Relaxed structures from a DFT study of the reaction PHC(CH3)3* → PC(CH3)3* + H* (decomposition of an adsorbed fragment; the group's H moves to a surface Ge atom that is three or more bonds from its site, and its P atom bonds to a surface Ge atom that is two bonds from its site) at the two atoms of one dimer (Ge-PHC(CH3)3 and Ge-H) on otherwise clean Si(001)-2×1, with its top layer of Ge

They can include metastable forms and reference structures, such as a clean host or a free molecule. Learned potentials proposed many of the starting structures, and made any amorphous part.

A slab (C4Ge16H43PSi96), relaxed in r2SCAN+rVV10 with the first 64 atoms held:
160
Lattice="15.3748 0 0 0 15.3748 0 0 0 27.5" pbc="T T F"
H 1.922 0.789 6
H 5.766 0.789 6
H 9.609 0.789 6
H 13.453 0.789 6
H 1.922 3.055 6
H 5.766 3.055 6
H 9.609 3.055 6
H 13.453 3.055 6
H 1.922 4.633 6
H 5.766 4.633 6
H 9.609 4.633 6
H 13.453 4.633 6
H 1.922 6.899 6
H 5.766 6.899 6
H 9.609 6.899 6
H 13.453 6.899 6
H 1.922 8.476 6
H 5.766 8.476 6
H 9.609 8.476 6
H 13.453 8.476 6
H 1.922 10.742 6
H 5.766 10.742 6
H 9.609 10.742 6
H 13.453 10.742 6
H 1.922 12.32 6
H 5.766 12.32 6
H 9.609 12.32 6
H 13.453 12.32 6
H 1.922 14.586 6
H 5.766 14.586 6
H 9.609 14.586 6
H 13.453 14.586 6
Si 1.922 1.922 6.968
Si 5.766 1.922 6.968
Si 9.609 1.922 6.968
Si 13.453 1.922 6.968
Si 1.922 5.766 6.968
Si 5.766 5.766 6.968
Si 9.609 5.766 6.968
Si 13.453 5.766 6.968
Si 1.922 9.609 6.968
Si 5.766 9.609 6.968
Si 9.609 9.609 6.968
Si 13.453 9.609 6.968
Si 1.922 13.453 6.968
Si 5.766 13.453 6.968
Si 9.609 13.453 6.968
Si 13.453 13.453 6.968
Si 0 1.922 8.327
Si 3.844 1.922 8.327
Si 7.687 1.922 8.327
Si 11.531 1.922 8.327
Si 0 5.766 8.327
Si 3.844 5.766 8.327
Si 7.687 5.766 8.327
Si 11.531 5.766 8.327
Si 0 9.609 8.327
Si 3.844 9.609 8.327
Si 7.687 9.609 8.327
Si 11.531 9.609 8.327
Si 0 13.453 8.327
Si 3.844 13.453 8.327
Si 7.687 13.453 8.327
Si 11.531 13.453 8.327
Si 3.897 0 9.685
Si 7.677 0 9.687
Si 11.581 0 9.686
Si 15.361 0 9.686
Si 3.865 3.845 9.687
Si 7.636 3.843 9.686
Si 11.538 3.841 9.679
Si 15.329 3.84 9.677
Si 3.899 7.687 9.69
Si 7.665 7.687 9.683
Si 11.569 7.687 9.684
Si 15.363 7.688 9.684
Si 3.866 11.53 9.687
Si 7.637 11.532 9.686
Si 11.542 11.535 9.677
Si 15.33 11.534 9.678
Si 1.946 0 10.964
Si 9.635 0 10.973
Si 1.901 3.842 10.958
Si 9.585 3.846 10.966
Si 1.946 7.688 10.967
Si 9.618 7.687 10.965
Si 1.903 11.533 10.959
Si 9.59 11.532 10.962
Si 5.792 0 11.122
Si 13.475 0 11.123
Si 13.429 3.828 11.097
Si 5.746 3.853 11.133
Si 5.791 7.687 11.137
Si 13.469 7.688 11.107
Si 5.748 11.521 11.133
Si 13.43 11.547 11.097
Si 1.922 1.923 12.298
Si 9.605 1.926 12.308
Si 1.918 5.76 12.298
Si 9.559 5.764 12.293
Si 1.921 9.615 12.298
Si 9.568 9.615 12.285
Si 9.607 13.449 12.307
Si 1.923 13.452 12.3
Si 5.766 1.923 12.518
Si 13.451 1.923 12.516
Si 13.464 5.748 12.477
Si 5.787 5.768 12.547
Si 5.79 9.605 12.547
Si 13.464 9.627 12.478
Si 5.767 13.452 12.518
Si 13.451 13.452 12.517
Si 11.456 5.782 13.714
Si 11.458 9.594 13.718
Si 3.769 1.795 13.794
Si 11.457 1.788 13.802
Si 0.073 2.049 13.791
Si 7.757 2.051 13.804
Si 0.058 5.613 13.778
Si 7.787 5.686 13.839
Si 3.765 5.891 13.79
Si 3.768 9.483 13.792
Si 7.8 9.691 13.827
Si 0.06 9.757 13.776
Si 0.074 13.321 13.791
Si 7.759 13.323 13.801
Si 3.77 13.579 13.794
Si 11.458 13.588 13.803
Ge 0.876 7.685 14.548
Ge 8.62 -0.001 14.602
Ge 2.909 3.845 14.609
Ge 10.536 3.8 14.629
Ge 2.91 11.529 14.61
Ge 10.539 11.577 14.637
Ge 0.935 15.372 14.6
Ge 10.83 7.687 14.99
Ge 8.338 7.697 15.057
Ge 3.316 0 15.405
Ge 11.004 0.001 15.41
Ge 0.52 3.839 15.409
Ge 8.167 3.847 15.421
Ge 3.225 7.686 15.366
Ge 0.519 11.53 15.41
Ge 8.167 11.526 15.42
H 5.841 6.443 16.413
H 11.45 7.682 16.395
H 5.721 9.057 16.441
P 8.324 7.955 17.377
C 5.89 6.486 17.505
C 5.794 9.01 17.532
H 8.759 6.618 17.612
H 6.435 5.605 17.85
H 4.863 6.428 17.884
H 4.775 8.993 17.93
H 6.284 9.925 17.875
C 6.558 7.768 17.989
C 6.645 7.757 19.52
H 7.209 6.895 19.882
H 5.637 7.701 19.942
H 7.122 8.662 19.899

A slab (C4Ge16H43PSi96), relaxed in r2SCAN+rVV10 with the first 64 atoms held:
160
Lattice="15.3748 0 0 0 15.3748 0 0 0 27.5" pbc="T T F"
H 1.922 0.789 6
H 5.766 0.789 6
H 9.609 0.789 6
H 13.453 0.789 6
H 1.922 3.055 6
H 5.766 3.055 6
H 9.609 3.055 6
H 13.453 3.055 6
H 1.922 4.633 6
H 5.766 4.633 6
H 9.609 4.633 6
H 13.453 4.633 6
H 1.922 6.899 6
H 5.766 6.899 6
H 9.609 6.899 6
H 13.453 6.899 6
H 1.922 8.476 6
H 5.766 8.476 6
H 9.609 8.476 6
H 13.453 8.476 6
H 1.922 10.742 6
H 5.766 10.742 6
H 9.609 10.742 6
H 13.453 10.742 6
H 1.922 12.32 6
H 5.766 12.32 6
H 9.609 12.32 6
H 13.453 12.32 6
H 1.922 14.586 6
H 5.766 14.586 6
H 9.609 14.586 6
H 13.453 14.586 6
Si 1.922 1.922 6.968
Si 5.766 1.922 6.968
Si 9.609 1.922 6.968
Si 13.453 1.922 6.968
Si 1.922 5.766 6.968
Si 5.766 5.766 6.968
Si 9.609 5.766 6.968
Si 13.453 5.766 6.968
Si 1.922 9.609 6.968
Si 5.766 9.609 6.968
Si 9.609 9.609 6.968
Si 13.453 9.609 6.968
Si 1.922 13.453 6.968
Si 5.766 13.453 6.968
Si 9.609 13.453 6.968
Si 13.453 13.453 6.968
Si 0 1.922 8.327
Si 3.844 1.922 8.327
Si 7.687 1.922 8.327
Si 11.531 1.922 8.327
Si 0 5.766 8.327
Si 3.844 5.766 8.327
Si 7.687 5.766 8.327
Si 11.531 5.766 8.327
Si 0 9.609 8.327
Si 3.844 9.609 8.327
Si 7.687 9.609 8.327
Si 11.531 9.609 8.327
Si 0 13.453 8.327
Si 3.844 13.453 8.327
Si 7.687 13.453 8.327
Si 11.531 13.453 8.327
Si 3.86 0 9.687
Si 7.638 0 9.687
Si 11.541 0 9.686
Si 15.323 0 9.684
Si 3.893 3.843 9.684
Si 7.673 3.841 9.681
Si 11.579 3.843 9.685
Si 15.358 3.843 9.683
Si 3.859 7.687 9.686
Si 7.644 7.687 9.684
Si 11.551 7.687 9.681
Si 15.321 7.687 9.684
Si 3.893 11.532 9.684
Si 7.674 11.534 9.68
Si 11.58 11.532 9.684
Si 15.357 11.533 9.681
Si 1.899 0.001 10.963
Si 9.584 0 10.973
Si 1.942 3.845 10.962
Si 9.625 3.845 10.963
Si 1.897 7.687 10.961
Si 9.595 7.689 10.961
Si 1.94 11.537 10.958
Si 9.627 11.534 10.962
Si 13.428 0 11.119
Si 5.791 3.837 11.116
Si 13.476 3.846 11.12
Si 5.751 7.684 11.118
Si 13.43 7.687 11.124
Si 5.792 11.533 11.116
Si 13.477 11.53 11.119
Si 5.745 15.372 11.126
Si 1.922 1.924 12.297
Si 9.615 1.926 12.307
Si 1.919 5.766 12.3
Si 9.645 5.765 12.286
Si 1.915 9.615 12.287
Si 9.648 9.615 12.283
Si 9.615 13.45 12.31
Si 1.924 13.455 12.3
Si 5.77 1.921 12.522
Si 13.454 1.921 12.513
Si 5.76 5.76 12.512
Si 13.442 5.762 12.52
Si 5.76 9.609 12.509
Si 13.443 9.614 12.519
Si 5.772 13.447 12.524
Si 13.455 13.453 12.513
Si 0.074 1.791 13.79
Si 7.766 1.783 13.805
Si 3.769 2.042 13.789
Si 11.465 2.048 13.8
Si 3.765 5.626 13.793
Si 11.44 5.678 13.79
Si 7.779 5.797 13.758
Si 0.067 5.894 13.79
Si 0.07 9.478 13.784
Si 7.783 9.572 13.753
Si 3.756 9.734 13.773
Si 11.443 9.702 13.788
Si 3.773 13.315 13.796
Si 11.467 13.322 13.801
Si 0.074 13.58 13.792
Si 7.767 13.58 13.809
Ge 0.926 3.844 14.6
Ge 8.694 3.794 14.632
Ge 2.906 7.681 14.598
Ge 0.932 11.526 14.599
Ge 8.696 11.57 14.645
Ge 2.909 15.366 14.601
Ge 10.605 15.372 14.606
Ge 10.956 7.691 14.97
Ge 8.464 7.691 15.07
Ge 3.309 3.833 15.4
Ge 11.07 3.861 15.402
Ge 0.524 7.688 15.403
Ge 3.316 11.516 15.399
Ge 11.075 11.513 15.407
Ge 0.527 15.373 15.405
Ge 8.222 15.371 15.412
H 5.862 6.242 15.987
H 5.522 8.774 16.011
H 11.452 7.69 16.427
C 5.786 6.241 17.078
C 5.417 8.716 17.099
H 4.737 6.053 17.334
P 8.056 7.964 17.342
H 4.355 8.567 17.326
H 6.375 5.402 17.456
H 5.712 9.681 17.516
H 8.598 6.694 17.691
C 6.244 7.567 17.671
C 6.096 7.529 19.197
H 5.049 7.351 19.457
H 6.692 6.726 19.635
H 6.404 8.472 19.652

A slab (C4Ge16H43PSi96), relaxed in r2SCAN+rVV10 with the first 64 atoms held:
160
Lattice="15.3748 0 0 0 15.3748 0 0 0 27.5" pbc="T T F"
H 1.922 0.789 6
H 5.766 0.789 6
H 9.609 0.789 6
H 13.453 0.789 6
H 1.922 3.055 6
H 5.766 3.055 6
H 9.609 3.055 6
H 13.453 3.055 6
H 1.922 4.633 6
H 5.766 4.633 6
H 9.609 4.633 6
H 13.453 4.633 6
H 1.922 6.899 6
H 5.766 6.899 6
H 9.609 6.899 6
H 13.453 6.899 6
H 1.922 8.476 6
H 5.766 8.476 6
H 9.609 8.476 6
H 13.453 8.476 6
H 1.922 10.742 6
H 5.766 10.742 6
H 9.609 10.742 6
H 13.453 10.742 6
H 1.922 12.32 6
H 5.766 12.32 6
H 9.609 12.32 6
H 13.453 12.32 6
H 1.922 14.586 6
H 5.766 14.586 6
H 9.609 14.586 6
H 13.453 14.586 6
Si 1.922 1.922 6.968
Si 5.766 1.922 6.968
Si 9.609 1.922 6.968
Si 13.453 1.922 6.968
Si 1.922 5.766 6.968
Si 5.766 5.766 6.968
Si 9.609 5.766 6.968
Si 13.453 5.766 6.968
Si 1.922 9.609 6.968
Si 5.766 9.609 6.968
Si 9.609 9.609 6.968
Si 13.453 9.609 6.968
Si 1.922 13.453 6.968
Si 5.766 13.453 6.968
Si 9.609 13.453 6.968
Si 13.453 13.453 6.968
Si 0 1.922 8.327
Si 3.844 1.922 8.327
Si 7.687 1.922 8.327
Si 11.531 1.922 8.327
Si 0 5.766 8.327
Si 3.844 5.766 8.327
Si 7.687 5.766 8.327
Si 11.531 5.766 8.327
Si 0 9.609 8.327
Si 3.844 9.609 8.327
Si 7.687 9.609 8.327
Si 11.531 9.609 8.327
Si 0 13.453 8.327
Si 3.844 13.453 8.327
Si 7.687 13.453 8.327
Si 11.531 13.453 8.327
Si 3.866 0.005 9.693
Si 7.643 0 9.701
Si 11.52 0.008 9.704
Si 15.324 0.005 9.682
Si 3.889 3.834 9.672
Si 7.682 3.835 9.682
Si 11.602 3.827 9.67
Si 15.365 3.843 9.689
Si 3.858 7.694 9.673
Si 7.655 7.696 9.684
Si 11.582 7.705 9.66
Si 15.343 7.687 9.679
Si 3.884 11.529 9.689
Si 7.649 11.529 9.68
Si 11.542 11.522 9.702
Si 15.344 11.53 9.686
Si 9.66 3.791 10.934
Si 9.642 7.708 10.927
Si 1.899 0.005 10.963
Si 9.574 0.039 11.032
Si 1.952 3.845 10.967
Si 1.911 7.679 10.968
Si 1.928 11.531 10.964
Si 9.576 11.503 10.996
Si 5.75 0.02 11.144
Si 13.424 0.029 11.111
Si 5.778 3.817 11.092
Si 13.482 3.845 11.125
Si 5.741 7.695 11.092
Si 13.453 7.673 11.105
Si 5.777 11.53 11.133
Si 13.448 11.526 11.12
Si 9.764 5.752 12.134
Si 1.913 1.923 12.306
Si 1.962 5.762 12.315
Si 1.907 9.607 12.295
Si 9.52 13.437 12.305
Si 1.91 13.455 12.295
Si 9.538 1.96 12.417
Si 5.765 5.756 12.426
Si 9.522 9.579 12.352
Si 13.428 1.933 12.541
Si 13.468 5.767 12.518
Si 5.74 9.591 12.524
Si 13.465 9.593 12.503
Si 5.748 13.462 12.52
Si 13.478 13.47 12.482
Si 5.786 1.942 12.563
Si 7.878 5.739 13.404
Si 11.451 5.659 13.749
Si 11.468 13.543 13.729
Si 0.064 1.801 13.798
Si 3.766 2.064 13.795
Si 3.831 5.634 13.804
Si 0.095 5.887 13.782
Si 0.071 9.461 13.802
Si 11.45 9.515 13.76
Si 3.746 9.737 13.786
Si 3.751 13.332 13.788
Si 0.071 13.591 13.798
Si 7.724 13.579 13.819
Si 11.443 2.137 13.854
Si 7.689 9.484 13.882
Si 7.729 1.977 13.954
Ge 2.904 0.015 14.604
Ge 10.464 0.138 14.648
Ge 0.951 3.844 14.611
Ge 2.934 7.67 14.605
Ge 0.916 11.527 14.596
Ge 10.642 11.544 14.628
Ge 8.419 4.084 15.028
Ge 8.306 7.418 15.034
Ge 10.813 7.575 15.019
Ge 8.175 11.546 15.01
Ge 0.521 0.009 15.409
Ge 8.106 0.028 15.415
Ge 3.342 3.851 15.417
Ge 10.976 3.947 15.414
Ge 0.546 7.665 15.41
Ge 3.298 11.534 15.398
P 7.195 5.729 16.309
H 11.416 7.634 16.431
H 7.932 11.57 16.526
H 9.751 5.202 17.899
H 9.465 6.943 18.015
C 7.656 5.748 18.136
H 7.795 3.575 18.236
C 9.143 5.968 18.385
H 7.1 7.845 18.356
H 6.158 4.198 18.499
H 5.767 6.716 18.646
C 7.218 4.387 18.684
C 6.839 6.871 18.78
H 9.348 5.931 19.461
H 7.384 4.36 19.766
H 7.049 6.908 19.853

A slab (C4Ge16H43PSi96), relaxed in r2SCAN+rVV10 with the first 64 atoms held:
160
Lattice="15.3748 0 0 0 15.3748 0 0 0 27.5" pbc="T T F"
H 1.922 0.789 6
H 5.766 0.789 6
H 9.609 0.789 6
H 13.453 0.789 6
H 1.922 3.055 6
H 5.766 3.055 6
H 9.609 3.055 6
H 13.453 3.055 6
H 1.922 4.633 6
H 5.766 4.633 6
H 9.609 4.633 6
H 13.453 4.633 6
H 1.922 6.899 6
H 5.766 6.899 6
H 9.609 6.899 6
H 13.453 6.899 6
H 1.922 8.476 6
H 5.766 8.476 6
H 9.609 8.476 6
H 13.453 8.476 6
H 1.922 10.742 6
H 5.766 10.742 6
H 9.609 10.742 6
H 13.453 10.742 6
H 1.922 12.32 6
H 5.766 12.32 6
H 9.609 12.32 6
H 13.453 12.32 6
H 1.922 14.586 6
H 5.766 14.586 6
H 9.609 14.586 6
H 13.453 14.586 6
Si 1.922 1.922 6.968
Si 5.766 1.922 6.968
Si 9.609 1.922 6.968
Si 13.453 1.922 6.968
Si 1.922 5.766 6.968
Si 5.766 5.766 6.968
Si 9.609 5.766 6.968
Si 13.453 5.766 6.968
Si 1.922 9.609 6.968
Si 5.766 9.609 6.968
Si 9.609 9.609 6.968
Si 13.453 9.609 6.968
Si 1.922 13.453 6.968
Si 5.766 13.453 6.968
Si 9.609 13.453 6.968
Si 13.453 13.453 6.968
Si 0 1.922 8.327
Si 3.844 1.922 8.327
Si 7.687 1.922 8.327
Si 11.531 1.922 8.327
Si 0 5.766 8.327
Si 3.844 5.766 8.327
Si 7.687 5.766 8.327
Si 11.531 5.766 8.327
Si 0 9.609 8.327
Si 3.844 9.609 8.327
Si 7.687 9.609 8.327
Si 11.531 9.609 8.327
Si 0 13.453 8.327
Si 3.844 13.453 8.327
Si 7.687 13.453 8.327
Si 11.531 13.453 8.327
Si 3.867 0.005 9.693
Si 7.644 0 9.701
Si 11.521 0.008 9.704
Si 15.325 0.005 9.682
Si 3.888 3.835 9.672
Si 7.681 3.835 9.681
Si 11.603 3.827 9.67
Si 15.365 3.843 9.689
Si 3.858 7.694 9.673
Si 7.656 7.696 9.684
Si 11.582 7.705 9.66
Si 15.343 7.687 9.679
Si 3.884 11.529 9.688
Si 7.649 11.529 9.68
Si 11.542 11.523 9.702
Si 15.345 11.53 9.686
Si 9.659 3.792 10.932
Si 9.642 7.709 10.928
Si 1.899 0.006 10.963
Si 9.575 0.039 11.032
Si 1.952 3.844 10.967
Si 1.911 7.679 10.968
Si 1.928 11.531 10.964
Si 9.576 11.504 10.996
Si 5.75 0.02 11.144
Si 13.424 0.029 11.111
Si 5.777 3.818 11.091
Si 13.482 3.845 11.125
Si 5.741 7.696 11.092
Si 13.453 7.673 11.105
Si 5.778 11.53 11.132
Si 13.448 11.526 11.12
Si 9.765 5.751 12.133
Si 1.912 1.923 12.306
Si 1.961 5.761 12.315
Si 1.907 9.607 12.295
Si 9.521 13.437 12.306
Si 1.91 13.455 12.295
Si 9.54 1.963 12.415
Si 5.764 5.756 12.426
Si 9.523 9.58 12.353
Si 13.427 1.933 12.542
Si 13.468 5.767 12.519
Si 5.74 9.591 12.524
Si 13.465 9.593 12.503
Si 5.748 13.461 12.52
Si 13.478 13.47 12.482
Si 5.784 1.943 12.562
Si 7.878 5.742 13.401
Si 11.469 13.541 13.729
Si 0.063 1.802 13.799
Si 3.766 2.063 13.795
Si 3.83 5.633 13.805
Si 11.452 5.657 13.75
Si 0.095 5.887 13.783
Si 0.072 9.462 13.802
Si 11.451 9.515 13.76
Si 3.746 9.736 13.786
Si 3.752 13.332 13.789
Si 0.071 13.591 13.798
Si 7.724 13.578 13.818
Si 11.441 2.136 13.854
Si 7.689 9.486 13.882
Si 7.729 1.98 13.951
Ge 2.904 0.014 14.604
Ge 10.463 0.136 14.647
Ge 0.951 3.844 14.613
Ge 2.933 7.67 14.604
Ge 0.916 11.527 14.596
Ge 10.643 11.544 14.63
Ge 8.418 4.086 15.026
Ge 8.307 7.421 15.032
Ge 10.814 7.575 15.018
Ge 8.176 11.546 15.012
Ge 0.522 0.009 15.41
Ge 8.106 0.031 15.412
Ge 3.343 3.85 15.418
Ge 10.976 3.947 15.417
Ge 0.546 7.666 15.41
Ge 3.298 11.534 15.398
P 7.19 5.733 16.301
H 11.414 7.635 16.431
H 7.932 11.571 16.527
H 9.684 5.046 17.941
H 9.533 6.806 18
C 7.634 5.758 18.131
H 7.59 3.582 18.26
H 7.238 7.895 18.301
C 9.13 5.871 18.395
H 6.014 4.346 18.522
H 5.817 6.877 18.591
C 7.087 4.447 18.7
C 6.896 6.953 18.739
H 9.318 5.852 19.475
H 7.258 4.419 19.781
H 7.091 6.996 19.815

A slab (C4Ge16H43PSi96), relaxed in r2SCAN+rVV10 with the first 64 atoms held:
160
Lattice="15.3748 0 0 0 15.3748 0 0 0 27.5" pbc="T T F"
H 1.922 0.789 6
H 5.766 0.789 6
H 9.609 0.789 6
H 13.453 0.789 6
H 1.922 3.055 6
H 5.766 3.055 6
H 9.609 3.055 6
H 13.453 3.055 6
H 1.922 4.633 6
H 5.766 4.633 6
H 9.609 4.633 6
H 13.453 4.633 6
H 1.922 6.899 6
H 5.766 6.899 6
H 9.609 6.899 6
H 13.453 6.899 6
H 1.922 8.476 6
H 5.766 8.476 6
H 9.609 8.476 6
H 13.453 8.476 6
H 1.922 10.742 6
H 5.766 10.742 6
H 9.609 10.742 6
H 13.453 10.742 6
H 1.922 12.32 6
H 5.766 12.32 6
H 9.609 12.32 6
H 13.453 12.32 6
H 1.922 14.586 6
H 5.766 14.586 6
H 9.609 14.586 6
H 13.453 14.586 6
Si 1.922 1.922 6.968
Si 5.766 1.922 6.968
Si 9.609 1.922 6.968
Si 13.453 1.922 6.968
Si 1.922 5.766 6.968
Si 5.766 5.766 6.968
Si 9.609 5.766 6.968
Si 13.453 5.766 6.968
Si 1.922 9.609 6.968
Si 5.766 9.609 6.968
Si 9.609 9.609 6.968
Si 13.453 9.609 6.968
Si 1.922 13.453 6.968
Si 5.766 13.453 6.968
Si 9.609 13.453 6.968
Si 13.453 13.453 6.968
Si 0 1.922 8.327
Si 3.844 1.922 8.327
Si 7.687 1.922 8.327
Si 11.531 1.922 8.327
Si 0 5.766 8.327
Si 3.844 5.766 8.327
Si 7.687 5.766 8.327
Si 11.531 5.766 8.327
Si 0 9.609 8.327
Si 3.844 9.609 8.327
Si 7.687 9.609 8.327
Si 11.531 9.609 8.327
Si 0 13.453 8.327
Si 3.844 13.453 8.327
Si 7.687 13.453 8.327
Si 11.531 13.453 8.327
Si 15.321 0.002 9.682
Si 3.898 3.847 9.695
Si 7.67 3.844 9.691
Si 11.557 3.85 9.704
Si 15.353 3.844 9.688
Si 3.859 7.68 9.679
Si 7.646 7.683 9.678
Si 11.566 7.671 9.665
Si 15.331 7.682 9.677
Si 3.891 11.539 9.678
Si 7.67 11.536 9.674
Si 11.592 11.545 9.666
Si 15.363 11.536 9.676
Si 3.869 15.371 9.698
Si 7.638 15.372 9.697
Si 11.521 15.369 9.699
Si 9.613 7.646 10.926
Si 9.641 11.563 10.922
Si 1.898 0.009 10.961
Si 1.94 3.849 10.966
Si 9.602 3.856 11.009
Si 1.902 7.687 10.957
Si 1.941 11.544 10.955
Si 9.566 15.345 11.014
Si 13.42 0.008 11.112
Si 5.799 3.849 11.143
Si 13.465 3.845 11.128
Si 5.747 7.673 11.106
Si 13.442 7.671 11.107
Si 13.48 11.538 11.104
Si 5.784 11.553 11.107
Si 5.756 15.362 11.155
Si 9.709 9.606 12.135
Si 1.919 1.928 12.303
Si 9.598 1.913 12.326
Si 1.916 5.771 12.303
Si 1.927 9.618 12.276
Si 1.91 13.464 12.295
Si 9.596 5.788 12.359
Si 9.535 13.409 12.363
Si 5.769 1.924 12.539
Si 13.443 1.919 12.524
Si 13.434 5.761 12.529
Si 5.754 9.61 12.451
Si 13.489 9.607 12.473
Si 13.451 13.46 12.498
Si 5.773 5.78 12.553
Si 5.789 13.435 12.575
Si 7.858 9.612 13.49
Si 11.477 9.602 13.679
Si 0.069 1.799 13.795
Si 7.761 1.792 13.83
Si 11.45 2.046 13.818
Si 3.764 2.057 13.802
Si 3.76 5.645 13.798
Si 11.431 5.678 13.811
Si 0.064 5.903 13.794
Si 0.085 9.479 13.771
Si 3.766 9.751 13.757
Si 3.755 13.33 13.787
Si 11.447 13.403 13.764
Si 0.06 13.599 13.788
Si 7.744 5.876 13.915
Si 7.758 13.456 13.953
Ge 2.902 0.004 14.607
Ge 10.537 0.025 14.649
Ge 0.926 3.853 14.606
Ge 2.909 7.706 14.594
Ge 0.911 11.54 14.574
Ge 8.679 3.818 14.681
Ge 10.941 7.692 14.975
Ge 10.836 11.467 15.008
Ge 8.47 7.935 15.058
Ge 8.343 11.308 15.074
Ge 0.519 0.007 15.409
Ge 3.306 3.853 15.412
Ge 11.063 3.859 15.415
Ge 0.527 7.701 15.404
Ge 3.279 11.534 15.377
Ge 8.175 15.359 15.451
H 5.462 9.625 15.859
H 11.486 7.776 16.409
H 5.746 7.947 16.357
H 11.446 11.449 16.417
C 5.537 8.958 16.72
P 8.309 9.587 16.852
H 4.562 8.955 17.222
H 6.078 11.534 17.435
C 6.623 9.438 17.671
C 6.266 10.815 18.236
H 7.112 7.451 18.435
C 6.802 8.428 18.812
H 5.356 10.737 18.839
H 7.062 11.208 18.874
H 5.848 8.299 19.332
H 7.545 8.767 19.535
